Relaxed point defects in WCaN2 (P-6m2)

Each is one defect in a periodic cell, named by the atoms that it adds and removes. Nearby atoms may have rearranged, and its site needn't be the most stable one. Unless it was free, the lattice is the bulk crystal's, which may come from another functional.

N in place of one W atom (Ca16N33W15, charge -1), loosely relaxed in r2SCAN:
64
Lattice="1.4999 7.794 -5.7399 1.4999 7.794 5.7399 7.4997 -2.598 -5.7399" pbc="T T T"
Ca 7.505 6.018 -8.697
Ca 9.001 8.676 -8.582
N 7.507 4.335 -7.014
N 6.026 6.903 -7
N 9 6.92 -7.02
N 7.456 9.494 -7.003
W 7.501 2.633 -5.747
W 3.062 5.22 -5.745
W 6.018 5.179 -5.747
W 4.488 7.719 -5.745
W 7.498 7.774 -5.745
W 8.91 10.429 -5.746
N 7.489 -0.809 -4.599
N 5.985 1.744 -4.494
N 4.512 4.307 -4.501
N 7.507 4.335 -4.48
N 3.181 6.821 -4.451
N 6.028 6.902 -4.491
N 9.001 6.92 -4.471
N 4.468 9.505 -4.495
N 7.455 9.493 -4.487
N 8.852 12.052 -4.485
Ca 1.499 6.114 -3.029
Ca 4.48 0.847 -2.863
Ca 5.958 3.43 -2.879
Ca 2.979 3.473 -2.887
Ca 3.013 8.616 -2.905
Ca 5.98 8.641 -2.888
Ca 9.002 8.674 -2.907
Ca 7.457 11.223 -2.874
Ca 4.479 11.267 -2.865
Ca 6.049 13.806 -2.918
Ca 4.548 6.012 -2.835
Ca 7.504 6.016 -2.796
N 2.967 1.712 -1.257
N 4.449 4.302 -1.257
N 7.351 4.258 -1.265
N 1.498 4.396 -1.283
N 2.994 6.934 -1.265
N 4.488 9.53 -1.265
N 7.486 9.537 -1.26
N 6.011 12.102 -1.252
N 4.68 14.616 -1.302
N 5.998 6.929 -1.249
N 2.986 12.157 -1.241
N 8.986 6.969 -1.145
N 0.451 0.959 -0.011
W 4.452 2.569 -0.005
W 1.507 2.741 -0.004
W 5.969 5.143 -0.005
W 2.989 5.228 -0.007
W 1.5 7.796 -0.007
W 4.494 7.793 -0.007
W 7.434 7.87 -0.005
W 2.991 10.413 -0.006
W 5.989 10.397 -0.008
N 4.447 4.302 1.245
N 5.999 6.93 1.237
N 2.986 12.156 1.23
N 1.498 4.398 1.269
N 2.995 6.934 1.252
N 4.489 9.53 1.251
Ca 3.015 8.616 2.891
Ca 1.501 6.114 3.017

N in place of one W atom (Ca16N33W15, charge -3), loosely relaxed in r2SCAN:
64
Lattice="1.4999 7.794 -5.7399 1.4999 7.794 5.7399 7.4997 -2.598 -5.7399" pbc="T T T"
Ca 7.567 6.046 -8.736
N 7.53 4.332 -7.007
N 6.061 6.874 -7.001
N 9.013 6.922 -6.987
N 7.426 9.483 -6.979
W 6.061 0.049 -5.718
W 7.508 2.638 -5.726
W 3.06 5.192 -5.742
W 6.038 5.163 -5.732
W 4.522 7.689 -5.729
W 7.5 7.759 -5.73
W 5.928 10.342 -5.737
W 8.932 10.392 -5.742
N 5.978 1.75 -4.482
N 4.514 4.295 -4.478
N 7.527 4.331 -4.452
N 3.174 6.854 -4.465
N 6.054 6.879 -4.464
N 9.015 6.92 -4.462
N 4.456 9.476 -4.489
N 7.427 9.496 -4.485
N 8.836 12.05 -4.474
N 7.51 -0.557 -4.342
Ca 1.52 6.127 -3.034
Ca 2.968 8.651 -2.974
Ca 9 8.791 -2.994
Ca 4.488 0.816 -2.861
Ca 5.936 3.423 -2.883
Ca 2.963 3.453 -2.86
Ca 5.99 8.62 -2.852
Ca 4.47 11.25 -2.861
Ca 6.073 13.792 -2.898
Ca 7.5 0.988 -2.783
Ca 4.547 6.02 -2.839
Ca 7.539 6.019 -2.763
Ca 7.466 11.232 -2.844
N 9.01 7.305 -1.394
N 7.282 4.197 -1.272
N 4.429 4.291 -1.251
N 1.494 4.399 -1.251
N 3.003 6.933 -1.26
N 4.494 9.503 -1.257
N 4.725 14.584 -1.28
N 2.955 1.697 -1.243
N 6.033 6.901 -1.235
N 7.494 9.55 -1.237
N 3.019 12.134 -1.232
N 6.028 12.079 -1.247
N 9.017 6.078 -0.774
W 1.431 2.663 0.029
W 5.962 5.093 0.008
W 2.976 5.214 0.006
W 1.515 7.792 0.01
W 4.514 7.773 0.005
W 3.006 10.386 0.009
W 5.995 10.379 0.008
N 6.039 6.885 1.238
N 3.022 12.149 1.237
N 4.439 4.283 1.26
N 1.507 4.402 1.282
N 3.011 6.928 1.274
N 4.497 9.501 1.273
Ca 2.989 8.615 2.965
Ca 1.518 6.149 3.09

N in place of one W atom (Ca16N33W15, charge -5), loosely relaxed in r2SCAN:
64
Lattice="1.4999 7.794 -5.7399 1.4999 7.794 5.7399 7.4997 -2.598 -5.7399" pbc="T T T"
Ca 7.533 6.024 -8.778
N 7.527 4.33 -7.045
N 6.056 6.873 -7.034
N 8.996 6.916 -7.021
N 7.439 9.488 -7.013
W 7.495 2.63 -5.767
W 3.067 5.161 -5.76
W 6.042 5.154 -5.76
W 7.496 7.757 -5.758
W 8.944 10.393 -5.76
W 4.535 7.673 -5.743
N 1.931 8.585 -4.871
N 5.976 1.757 -4.501
N 4.536 4.265 -4.498
N 7.522 4.326 -4.481
N 3.297 6.708 -4.463
N 6.073 6.866 -4.483
N 9.003 6.918 -4.484
N 4.503 9.503 -4.496
N 7.451 9.492 -4.511
N 8.828 12.039 -4.493
N 7.41 -0.6 -4.437
Ca 1.534 6.165 -3.148
Ca 4.472 0.831 -2.89
Ca 5.958 3.429 -2.873
Ca 2.96 3.455 -2.881
Ca 2.997 8.635 -2.935
Ca 5.988 8.626 -2.904
Ca 8.995 8.758 -2.921
Ca 4.462 11.248 -2.899
Ca 7.453 11.236 -2.919
Ca 6.04 13.812 -2.912
Ca 7.487 0.951 -2.825
Ca 4.572 5.989 -2.834
Ca 7.549 6.048 -2.713
N 4.431 4.284 -1.27
N 7.345 4.253 -1.307
N 1.494 4.397 -1.298
N 2.987 6.917 -1.28
N 5.968 6.934 -1.27
N 8.959 7.174 -1.339
N 4.485 9.518 -1.276
N 7.468 9.584 -1.306
N 3 12.117 -1.263
N 6.025 12.08 -1.291
N 4.673 14.627 -1.28
N 2.945 1.678 -1.245
W 7.434 7.886 -0.067
W 1.412 2.628 -0.01
W 4.443 2.556 -0.016
W 2.954 5.193 -0.016
W 5.951 5.161 -0.02
W 1.498 7.785 -0.015
W 4.469 7.789 -0.012
W 2.988 10.38 -0.014
W 5.989 10.384 -0.023
N 4.433 4.303 1.236
N 5.979 6.941 1.226
N 3.012 12.121 1.223
N 1.476 4.382 1.255
N 2.981 6.927 1.262
N 4.472 9.514 1.259
Ca 1.515 6.118 3.048
Ca 2.948 8.642 3.006

N in place of one W atom (Ca16N33W15, charge -2, atomic moments summing to 0.8 μB), loosely relaxed in r2SCAN:
64
Lattice="1.4999 7.794 -5.7399 1.4999 7.794 5.7399 7.4997 -2.598 -5.7399" pbc="T T T"
Ca 7.505 6.016 -8.71
Ca 9 8.675 -8.586
N 7.508 4.334 -7.016
N 6.033 6.896 -7.004
N 8.998 6.917 -7.024
N 7.462 9.494 -7.002
W 7.497 2.637 -5.746
W 3.045 5.201 -5.746
W 6.019 5.175 -5.746
W 8.994 5.196 -5.746
W 4.492 7.705 -5.746
W 7.495 7.773 -5.746
W 8.939 10.418 -5.746
N 7.482 -0.81 -4.6
N 5.983 1.753 -4.483
N 4.515 4.304 -4.493
N 7.509 4.334 -4.477
N 3.181 6.833 -4.452
N 6.034 6.896 -4.487
N 8.999 6.917 -4.467
N 4.468 9.505 -4.498
N 7.463 9.494 -4.489
N 8.857 12.063 -4.476
Ca 1.502 6.116 -3.046
Ca 4.483 0.847 -2.865
Ca 5.963 3.431 -2.865
Ca 2.983 3.473 -2.887
Ca 3.013 8.616 -2.913
Ca 5.983 8.641 -2.887
Ca 9.001 8.675 -2.903
Ca 7.462 11.225 -2.888
Ca 4.482 11.266 -2.865
Ca 6.048 13.805 -2.908
Ca 4.547 6.011 -2.843
Ca 7.505 6.016 -2.783
N 2.968 1.712 -1.254
N 4.451 4.306 -1.256
N 7.355 4.269 -1.275
N 1.497 4.402 -1.285
N 2.992 6.934 -1.268
N 5.981 6.932 -1.254
N 4.487 9.527 -1.268
N 7.483 9.546 -1.27
N 6.015 12.097 -1.26
N 4.679 14.627 -1.301
N 2.986 12.133 -1.25
N 8.98 6.976 -1.147
N 0.456 0.965 -0.012
W 4.459 2.572 -0.006
W 1.501 2.745 -0.006
W 2.986 5.225 -0.006
W 5.97 5.162 -0.006
W 4.485 7.795 -0.006
W 7.42 7.878 -0.006
W 2.99 10.399 -0.006
W 5.992 10.399 -0.007
N 4.45 4.306 1.244
N 5.982 6.932 1.243
N 2.987 12.133 1.238
N 1.497 4.403 1.273
N 2.992 6.934 1.256
N 4.488 9.528 1.255
Ca 3.014 8.617 2.899
Ca 1.504 6.116 3.034

N in place of one W atom (Ca16N33W15, charge -4, atomic moments summing to 0.8 μB), loosely relaxed in r2SCAN:
64
Lattice="1.4999 7.794 -5.7399 1.4999 7.794 5.7399 7.4997 -2.598 -5.7399" pbc="T T T"
Ca 7.538 6.02 -8.752
N 7.525 4.329 -7.041
N 6.054 6.875 -7.03
N 9.003 6.915 -7.026
N 7.434 9.489 -7.011
W 7.497 2.631 -5.765
W 3.066 5.173 -5.751
W 6.039 5.156 -5.759
W 4.529 7.682 -5.753
W 7.497 7.757 -5.759
W 8.932 10.396 -5.756
N 1.802 8.564 -4.901
N 5.983 1.754 -4.504
N 4.532 4.273 -4.5
N 7.523 4.327 -4.48
N 3.273 6.729 -4.462
N 6.067 6.869 -4.486
N 9.005 6.918 -4.491
N 4.475 9.499 -4.501
N 7.439 9.488 -4.511
N 8.807 12.021 -4.488
N 7.454 -0.577 -4.413
Ca 1.523 6.159 -3.126
Ca 4.478 0.83 -2.892
Ca 5.961 3.43 -2.888
Ca 2.964 3.458 -2.884
Ca 3.005 8.62 -2.941
Ca 5.986 8.621 -2.903
Ca 8.997 8.759 -2.941
Ca 4.46 11.249 -2.894
Ca 7.444 11.228 -2.895
Ca 6.043 13.814 -2.917
Ca 7.492 0.959 -2.806
Ca 4.574 5.988 -2.835
Ca 7.553 6.045 -2.728
N 8.977 7.191 -1.355
N 2.948 1.681 -1.253
N 4.433 4.283 -1.268
N 7.339 4.251 -1.291
N 1.496 4.397 -1.295
N 2.993 6.918 -1.281
N 5.992 6.92 -1.264
N 4.488 9.512 -1.278
N 7.468 9.567 -1.291
N 3.003 12.132 -1.255
N 6.018 12.084 -1.283
N 4.676 14.635 -1.281
W 7.475 7.874 -0.061
W 1.421 2.648 -0.027
W 4.434 2.552 -0.014
W 5.955 5.138 -0.02
W 2.961 5.2 -0.014
W 1.503 7.786 -0.016
W 4.483 7.784 -0.013
W 2.994 10.383 -0.015
W 5.99 10.383 -0.019
N 4.43 4.297 1.238
N 6.003 6.929 1.224
N 3.011 12.128 1.223
N 1.481 4.387 1.251
N 2.988 6.928 1.259
N 4.48 9.51 1.255
Ca 1.514 6.12 3.039
Ca 2.956 8.644 2.987

Ca in place of one N atom (Ca17N31W16, charge +1), loosely relaxed in r2SCAN:
64
Lattice="1.4999 7.794 -5.7399 1.4999 7.794 5.7399 7.4997 -2.598 -5.7399" pbc="T T T"
Ca 8.435 6.613 -9.766
Ca 9.03 8.812 -8.468
Ca 7.185 5.875 -8.064
N 8.982 6.919 -7.057
N 7.491 9.534 -6.971
N 7.509 4.208 -6.884
N 5.901 6.995 -6.885
W 4.502 2.619 -5.747
W 7.51 2.56 -5.707
W 3.02 5.188 -5.746
W 4.473 7.822 -5.708
W 7.493 7.815 -5.717
W 9.012 10.4 -5.734
W 5.972 5.18 -5.648
N 6.009 1.702 -4.504
N 4.478 4.317 -4.47
N 2.98 6.95 -4.504
N 9.01 6.934 -4.52
N 4.488 9.549 -4.482
N 7.522 9.539 -4.483
N 9.062 12.205 -4.503
N 7.512 4.312 -4.443
N 5.991 6.947 -4.444
Ca 4.518 0.869 -2.884
Ca 3.003 3.465 -2.85
Ca 5.983 3.464 -2.874
Ca 4.492 6.046 -2.874
Ca 1.513 6.074 -2.886
Ca 7.516 6.071 -2.867
Ca 6.03 8.68 -2.885
Ca 9.033 8.67 -2.868
Ca 4.523 11.271 -2.892
Ca 7.52 11.252 -2.924
Ca 3.143 8.609 -2.734
N 3.038 1.732 -1.258
N 7.464 4.299 -1.291
N 1.518 4.362 -1.257
N 5.953 6.912 -1.293
N 9.031 6.947 -1.305
N 7.527 9.626 -1.309
N 4.599 14.696 -1.308
N 4.51 4.336 -1.248
N 3.002 6.917 -1.232
N 4.527 9.551 -1.243
N 3.037 12.138 -1.242
N 6.032 12.142 -1.247
W 7.441 7.906 -0.19
W 1.548 2.625 -0.03
W 4.513 2.612 0.002
W 3.018 5.201 0.002
W 6.023 5.21 -0.016
W 1.515 7.778 0.023
W 4.512 7.802 0.005
W 3.009 10.397 -0.009
N 4.533 4.349 1.245
N 6.098 6.942 1.234
N 4.509 9.537 1.247
N 3.015 12.127 1.247
N 1.514 4.307 1.259
N 3.023 6.94 1.258
Ca 4.506 6.083 2.817
Ca 1.533 6.079 2.855
Ca 3.025 8.683 2.872
W 1.569 7.691 5.555

Ca in place of one N atom (Ca17N31W16, charge -1), loosely relaxed in r2SCAN:
64
Lattice="1.4999 7.794 -5.7399 1.4999 7.794 5.7399 7.4997 -2.598 -5.7399" pbc="T T T"
Ca 7.416 5.977 -8.567
Ca 9.015 9.021 -8.117
N 9.006 6.949 -7.054
N 7.496 4.317 -6.993
N 6.007 6.912 -6.993
N 7.41 9.574 -6.919
W 7.496 2.578 -5.765
W 8.992 5.19 -5.758
W 4.515 7.773 -5.761
W 3.041 5.195 -5.726
W 6.005 5.178 -5.742
W 7.489 7.781 -5.734
W 5.983 10.387 -5.733
W 8.989 10.405 -5.678
N 6.042 1.658 -4.512
N 4.516 4.303 -4.491
N 7.508 4.306 -4.491
N 3.022 6.912 -4.501
N 6.003 6.91 -4.488
N 9.005 6.919 -4.513
N 4.478 9.519 -4.532
N 7.488 9.516 -4.459
N 8.975 12.129 -4.496
Ca 7.501 -0.244 -4.029
Ca 4.544 0.821 -2.929
Ca 3.001 3.445 -2.87
Ca 5.966 3.468 -2.908
Ca 4.477 6.019 -2.905
Ca 7.502 6.04 -2.869
Ca 1.497 6.105 -2.918
Ca 6.002 8.649 -2.895
Ca 9.008 8.651 -2.871
Ca 4.487 11.238 -2.907
Ca 7.491 11.258 -2.891
Ca 3.1 8.566 -2.823
N 3.096 1.651 -1.326
N 4.48 4.313 -1.266
N 7.457 4.285 -1.276
N 1.494 4.4 -1.317
N 2.984 6.91 -1.259
N 5.898 6.853 -1.338
N 8.999 6.888 -1.32
N 4.503 9.536 -1.263
N 7.5 9.583 -1.315
N 6.004 12.12 -1.264
N 4.548 14.699 -1.273
N 3.111 12.191 -1.176
W 1.611 2.608 -0.21
W 7.369 7.799 -0.209
W 2.978 5.188 -0.015
W 5.97 5.176 -0.03
W 4.47 7.778 -0.024
W 3.016 10.387 0.008
W 6.002 10.38 -0.021
W 2.995 15.531 0
N 1.457 4.26 1.234
N 4.478 4.329 1.246
N 2.988 6.923 1.246
N 5.994 6.914 1.189
N 4.512 9.51 1.241
N 3.019 12.117 1.28
Ca 4.507 6.059 2.842
Ca 1.537 6.091 2.858
Ca 3.018 8.652 2.868

W in place of one N atom (Ca16N31W17, charge +1), loosely relaxed in r2SCAN:
64
Lattice="1.4999 7.794 -5.7399 1.4999 7.794 5.7399 7.4997 -2.598 -5.7399" pbc="T T T"
Ca 7.429 6.035 -8.577
N 7.476 4.355 -6.985
N 5.988 6.93 -6.992
N 8.984 6.944 -6.955
N 7.458 9.511 -6.992
W 7.486 2.647 -5.762
W 4.518 7.778 -5.769
W 8.94 10.363 -5.769
W 6.034 -0.022 -5.712
W 4.531 2.626 -5.713
W 5.983 5.212 -5.74
W 8.981 5.216 -5.713
W 7.483 7.795 -5.745
N 8.906 12.068 -4.566
N 6.015 1.733 -4.496
N 7.469 4.344 -4.489
N 4.476 4.366 -4.497
N 5.979 6.941 -4.495
N 8.989 6.947 -4.479
N 3.019 7.001 -4.497
N 4.435 9.483 -4.491
N 7.457 9.521 -4.497
W 2.234 9.078 -4.388
Ca 4.516 0.848 -2.901
Ca 5.931 3.446 -2.915
Ca 2.977 3.498 -2.901
Ca 4.494 6.054 -2.863
Ca 7.471 6.072 -2.887
Ca 1.477 6.179 -2.948
Ca 8.989 8.698 -2.892
Ca 4.443 11.251 -2.921
Ca 7.475 11.257 -2.873
Ca 7.483 0.95 -2.842
Ca 6.024 8.664 -2.847
Ca 3.191 8.605 -2.336
N 7.345 4.257 -1.355
N 3.034 1.722 -1.288
N 4.467 4.331 -1.261
N 1.48 4.503 -1.349
N 8.961 6.956 -1.347
N 3.001 12.125 -1.254
N 5.976 12.124 -1.252
N 4.52 14.698 -1.292
N 3.004 6.874 -1.175
N 5.98 6.934 -1.238
N 7.5 9.541 -1.24
N 4.608 9.592 -1.156
W 1.565 2.789 -0.193
W 8.858 5.04 -0.192
W 4.477 2.599 -0.015
W 2.998 5.232 -0.006
W 5.955 5.178 -0.024
W 3.003 10.419 0.034
W 4.481 12.998 -0.018
W 4.529 7.796 0.062
N 4.47 4.32 1.239
N 1.496 4.408 1.179
N 2.98 12.166 1.237
N 2.994 6.942 1.278
N 6.016 6.902 1.252
N 4.515 9.549 1.289
Ca 1.478 6.07 2.826
Ca 4.491 6.052 2.854
Ca 2.999 8.675 2.873

W in place of one N atom (Ca16N31W17, charge +3), loosely relaxed in r2SCAN:
64
Lattice="1.4999 7.794 -5.7399 1.4999 7.794 5.7399 7.4997 -2.598 -5.7399" pbc="T T T"
Ca 7.391 6.036 -8.493
N 7.481 4.331 -6.961
N 5.967 6.941 -6.965
N 8.989 6.936 -6.969
N 7.451 9.523 -6.963
W 4.494 7.783 -5.757
W 6.037 -0.032 -5.69
W 4.532 2.622 -5.703
W 7.482 2.619 -5.745
W 5.976 5.208 -5.724
W 8.983 5.192 -5.706
W 7.475 7.801 -5.731
W 8.966 10.363 -5.746
N 8.953 12.11 -4.559
N 6.014 1.726 -4.484
N 7.472 4.327 -4.486
N 4.478 4.36 -4.486
N 5.959 6.946 -4.486
N 8.986 6.932 -4.5
N 2.975 7.036 -4.487
N 4.362 9.483 -4.473
N 7.464 9.523 -4.484
W 2.124 9.12 -4.356
Ca 4.513 0.845 -2.892
Ca 5.937 3.449 -2.895
Ca 2.989 3.486 -2.902
Ca 4.49 6.045 -2.856
Ca 1.479 6.142 -2.911
Ca 7.47 6.065 -2.897
Ca 8.989 8.679 -2.898
Ca 4.464 11.247 -2.88
Ca 7.487 11.249 -2.864
Ca 5.988 13.836 -2.879
Ca 7.46 0.967 -2.769
Ca 6.027 8.665 -2.834
Ca 3.218 8.566 -2.335
N 3.032 1.711 -1.281
N 7.377 4.265 -1.325
N 1.48 4.451 -1.319
N 8.983 6.93 -1.347
N 4.526 14.695 -1.293
N 4.477 4.319 -1.237
N 3 6.846 -1.159
N 5.987 6.918 -1.221
N 7.51 9.528 -1.222
N 3.013 12.121 -1.238
N 5.981 12.118 -1.232
N 4.612 9.583 -1.147
W 1.584 2.746 -0.21
W 8.902 5.028 -0.219
W 4.473 2.589 0.004
W 3.005 5.197 0.012
W 5.966 5.181 -0.007
W 3.01 10.41 0.038
W 4.484 12.992 -0.005
W 4.529 7.777 0.072
N 1.483 4.335 1.186
N 2.983 12.152 1.249
N 4.483 4.311 1.252
N 2.993 6.916 1.277
N 6.019 6.889 1.261
N 4.516 9.536 1.286
Ca 1.483 6.045 2.816
Ca 3.002 8.66 2.849

W in place of one N atom (Ca16N31W17, charge -1), loosely relaxed in r2SCAN:
64
Lattice="1.4999 7.794 -5.7399 1.4999 7.794 5.7399 7.4997 -2.598 -5.7399" pbc="T T T"
W 9.006 6.924 -9.668
Ca 7.247 5.913 -8.473
N 9.002 6.921 -7.092
N 7.49 4.286 -6.965
N 5.962 6.935 -6.964
N 7.462 9.536 -6.971
W 8.993 5.191 -5.751
W 7.499 7.783 -5.752
W 7.497 2.608 -5.737
W 5.989 5.186 -5.723
W 4.511 7.777 -5.738
W 5.999 10.373 -5.747
W 8.987 10.377 -5.736
N 5.982 1.78 -4.509
N 4.495 4.322 -4.486
N 7.5 4.335 -4.47
N 3.038 6.881 -4.51
N 6.01 6.919 -4.471
N 9.005 6.925 -4.522
N 4.549 9.501 -4.509
N 7.505 9.506 -4.483
N 8.949 12.085 -4.515
Ca 4.571 0.813 -2.917
Ca 2.995 3.455 -2.876
Ca 5.968 3.482 -2.878
Ca 4.505 6.017 -2.878
Ca 1.494 6.141 -2.916
Ca 6.048 8.651 -2.878
Ca 4.433 11.213 -2.918
Ca 7.474 11.222 -2.884
Ca 7.518 6.067 -2.839
Ca 9.024 8.661 -2.846
Ca 7.5 1.159 -2.736
Ca 3.266 8.504 -2.738
N 3.039 1.698 -1.274
N 4.481 4.314 -1.261
N 7.463 4.305 -1.275
N 1.495 4.371 -1.273
N 5.965 6.902 -1.275
N 7.508 9.548 -1.267
N 5.995 12.116 -1.264
N 4.528 14.709 -1.268
N 2.994 6.883 -1.231
N 9.004 6.924 -1.241
N 4.547 9.54 -1.231
N 3.041 12.148 -1.232
W 1.558 2.623 -0.019
W 2.987 5.197 -0.007
W 5.971 5.175 -0.012
W 4.484 7.781 0.005
W 7.44 7.815 -0.012
W 3.005 10.389 -0.012
W 5.998 10.406 -0.008
W 4.515 12.975 -0.009
W 2.993 15.516 -0.012
N 1.507 4.373 1.231
N 5.945 6.897 1.226
N 4.488 4.317 1.251
N 2.989 6.934 1.258
N 4.5 9.522 1.259
N 3.002 12.117 1.258
Ca 4.461 6.049 2.854
Ca 1.519 6.098 2.862
Ca 3.019 8.67 2.892

W in place of one N atom (Ca16N31W17, charge -3), loosely relaxed in r2SCAN:
64
Lattice="1.4999 7.794 -5.7399 1.4999 7.794 5.7399 7.4997 -2.598 -5.7399" pbc="T T T"
W 8.991 6.913 -9.866
Ca 7.364 5.979 -8.477
N 7.499 4.307 -6.957
N 5.984 6.931 -6.956
N 7.477 9.505 -6.972
N 8.998 6.921 -6.902
W 6.016 10.374 -5.751
W 7.495 2.605 -5.737
W 5.992 5.186 -5.717
W 8.989 5.201 -5.701
W 4.508 7.778 -5.737
W 7.503 7.774 -5.701
W 8.985 10.357 -5.74
N 5.96 1.775 -4.519
N 4.499 4.325 -4.478
N 7.493 4.325 -4.453
N 3.022 6.865 -4.52
N 5.997 6.917 -4.453
N 4.558 9.531 -4.515
N 7.506 9.516 -4.464
N 8.971 12.071 -4.527
N 8.999 6.922 -4.421
Ca 4.573 0.811 -2.918
Ca 5.978 3.446 -2.879
Ca 2.997 3.457 -2.87
Ca 4.479 6.043 -2.878
Ca 1.494 6.144 -2.92
Ca 6.013 8.663 -2.878
Ca 4.452 11.225 -2.92
Ca 7.502 11.261 -2.886
Ca 7.507 1.015 -2.752
Ca 7.498 6.055 -2.82
Ca 3.141 8.581 -2.752
Ca 9.015 8.668 -2.826
N 3.066 1.696 -1.293
N 4.497 4.323 -1.275
N 7.453 4.278 -1.296
N 1.506 4.397 -1.291
N 5.937 6.906 -1.294
N 9.001 6.922 -1.264
N 7.495 9.578 -1.289
N 6.003 12.121 -1.273
N 4.548 14.683 -1.29
N 2.975 6.911 -1.231
N 4.511 9.551 -1.233
N 3.031 12.112 -1.233
W 1.591 2.644 -0.054
W 7.397 7.841 -0.056
W 2.994 15.465 -0.058
W 2.998 5.21 -0.01
W 5.976 5.177 -0.021
W 4.467 7.791 0.002
W 2.986 10.378 0.032
W 5.987 10.414 -0.013
W 4.515 12.959 -0.014
N 4.5 4.324 1.248
N 1.536 4.368 1.223
N 5.943 6.921 1.214
N 2.998 6.93 1.277
N 4.503 9.526 1.272
N 3.005 12.118 1.271
Ca 1.512 6.062 2.861
Ca 4.509 6.052 2.853
Ca 3.019 8.659 2.912

W in place of one N atom (Ca16N31W17, charge -2, atomic moments summing to 0.9 μB), loosely relaxed in r2SCAN:
64
Lattice="1.4999 7.794 -5.7399 1.4999 7.794 5.7399 7.4997 -2.598 -5.7399" pbc="T T T"
W 8.991 6.914 -9.552
Ca 7.198 5.884 -8.513
N 8.995 6.919 -7.092
N 7.488 4.285 -6.965
N 5.959 6.932 -6.965
N 7.465 9.53 -6.977
W 8.99 5.194 -5.753
W 7.498 7.779 -5.753
W 7.498 2.603 -5.74
W 5.99 5.185 -5.723
W 4.508 7.782 -5.74
W 6.005 10.375 -5.749
W 8.99 10.37 -5.742
N 5.969 1.788 -4.513
N 4.494 4.321 -4.485
N 7.5 4.335 -4.468
N 3.038 6.865 -4.513
N 6.01 6.917 -4.468
N 9.004 6.925 -4.516
N 4.57 9.512 -4.51
N 7.511 9.501 -4.484
N 8.951 12.066 -4.519
Ca 4.583 0.807 -2.918
Ca 2.995 3.455 -2.865
Ca 5.969 3.486 -2.875
Ca 4.509 6.014 -2.874
Ca 1.496 6.155 -2.918
Ca 6.059 8.649 -2.869
Ca 4.423 11.208 -2.918
Ca 7.471 11.212 -2.883
Ca 7.505 1.203 -2.79
Ca 7.522 6.069 -2.835
Ca 3.305 8.486 -2.792
Ca 9.03 8.662 -2.839
N 3.036 1.703 -1.276
N 4.486 4.317 -1.265
N 7.47 4.308 -1.279
N 1.498 4.367 -1.276
N 5.971 6.905 -1.279
N 7.51 9.543 -1.27
N 5.996 12.116 -1.272
N 4.525 14.714 -1.27
N 2.99 6.888 -1.237
N 9.004 6.924 -1.221
N 4.539 9.542 -1.236
N 3.038 12.142 -1.237
W 1.543 2.617 0.004
W 2.993 5.201 -0.009
W 5.974 5.176 -0.017
W 4.479 7.789 -0.001
W 7.449 7.809 0.002
W 3 10.386 -0.014
W 5.993 10.404 -0.011
W 4.511 12.97 -0.011
W 2.992 15.529 0.001
N 1.527 4.387 1.229
N 5.929 6.906 1.222
N 4.491 4.319 1.251
N 2.988 6.941 1.256
N 4.497 9.524 1.258
N 3.002 12.114 1.258
Ca 1.524 6.109 2.87
Ca 4.45 6.05 2.857
Ca 3.022 8.675 2.901

W in place of one Ca atom (Ca15N32W17, charge +1, atomic moments summing to 0.9 μB), loosely relaxed in r2SCAN:
64
Lattice="1.4999 7.794 -5.7399 1.4999 7.794 5.7399 7.4997 -2.598 -5.7399" pbc="T T T"
Ca 7.501 6.043 -8.611
N 9.095 6.859 -7.061
N 7.496 4.323 -6.992
N 6.001 6.929 -7.001
N 7.49 9.53 -6.994
W 7.497 7.79 -5.763
W 5.996 -0.003 -5.724
W 7.494 2.594 -5.746
W 2.996 5.194 -5.735
W 5.993 5.192 -5.746
W 8.996 5.188 -5.743
W 4.498 7.787 -5.746
W 5.994 10.388 -5.729
W 8.994 10.388 -5.741
N 5.99 1.736 -4.493
N 4.495 4.328 -4.496
N 7.5 4.33 -4.491
N 6.01 6.927 -4.501
N 9 6.929 -4.51
N 3.001 7.026 -4.461
N 7.5 9.517 -4.496
N 8.998 12.118 -4.493
N 7.598 -0.934 -4.423
N 4.418 9.464 -4.429
Ca 4.504 0.872 -2.873
Ca 7.515 0.889 -2.875
Ca 3.008 3.475 -2.872
Ca 5.999 3.478 -2.873
Ca 1.519 6.113 -2.871
Ca 4.497 6.114 -2.874
Ca 7.51 6.063 -2.872
Ca 6.011 8.642 -2.875
Ca 9.012 8.669 -2.873
W 3.007 8.753 -2.872
Ca 4.494 11.275 -2.873
Ca 7.504 11.251 -2.873
N 1.502 4.332 -1.256
N 4.495 4.33 -1.251
N 7.5 4.33 -1.255
N 3.002 7.024 -1.285
N 4.414 9.462 -1.318
N 7.499 9.516 -1.251
N 5.998 12.124 -1.255
N 2.999 1.733 -1.239
N 6.009 6.927 -1.245
N 9 6.93 -1.235
N 3.003 12.138 -1.248
N 4.502 14.723 -1.249
W 1.499 2.598 0.004
W 2.995 5.195 -0.011
W 5.994 5.191 0
W 8.996 5.19 -0.003
W 4.497 7.787 0.002
W 2.997 10.392 -0.01
W 5.993 10.387 -0.019
N 1.505 4.343 1.242
N 4.499 4.331 1.248
N 3.002 6.929 1.244
N 4.499 9.528 1.231
N 3.002 12.127 1.249
N 6.002 6.929 1.254
Ca 1.506 6.071 2.868
Ca 4.505 6.062 2.866
Ca 3.007 8.668 2.866
